Relaxed structures: P4/mmm TiAl(101) on Pm-3m CuAu3(111)

2 cells of TiAl(101) on 1 of CuAu3(111), with [010] along [10-1]; the film is strained by +0.8% and −0.8% in the plane and +0.1% along its normal. The learned potential PET-MAD placed the film on the substrate, for up to three pairs of terminations. DFT then relaxed up to 6 Å on each side of the interface, with the rest of the substrate held and the rest of the film rigid, and the same atoms of each slab alone.

The strained slab of P4/mmm TiAl(101) alone (10 Al and 10 Ti atoms), relaxed in r2SCAN+rVV10:
20
Lattice="5.6551 0 0 -2.8276 4.8975 0 0 0 22.4" pbc="T T F"
Al -1.4 4.121 6.534
Al 1.428 4.121 6.534
Ti 0.016 1.658 6.652
Ti 2.843 1.658 6.652
Al 1.43 0.775 8.884
Al 4.258 0.775 8.884
Ti 0.016 3.232 8.895
Ti 2.843 3.232 8.895
Al 1.434 2.357 11.196
Al 4.262 2.357 11.196
Ti 0.021 4.806 11.196
Ti 2.848 4.806 11.196
Ti 0.02 1.502 13.483
Ti 2.848 1.502 13.483
Al -1.395 3.951 13.508
Al 1.433 3.951 13.508
Ti 0.02 3.088 15.758
Ti 2.847 3.088 15.758
Al 1.434 0.626 15.889
Al 4.262 0.626 15.889
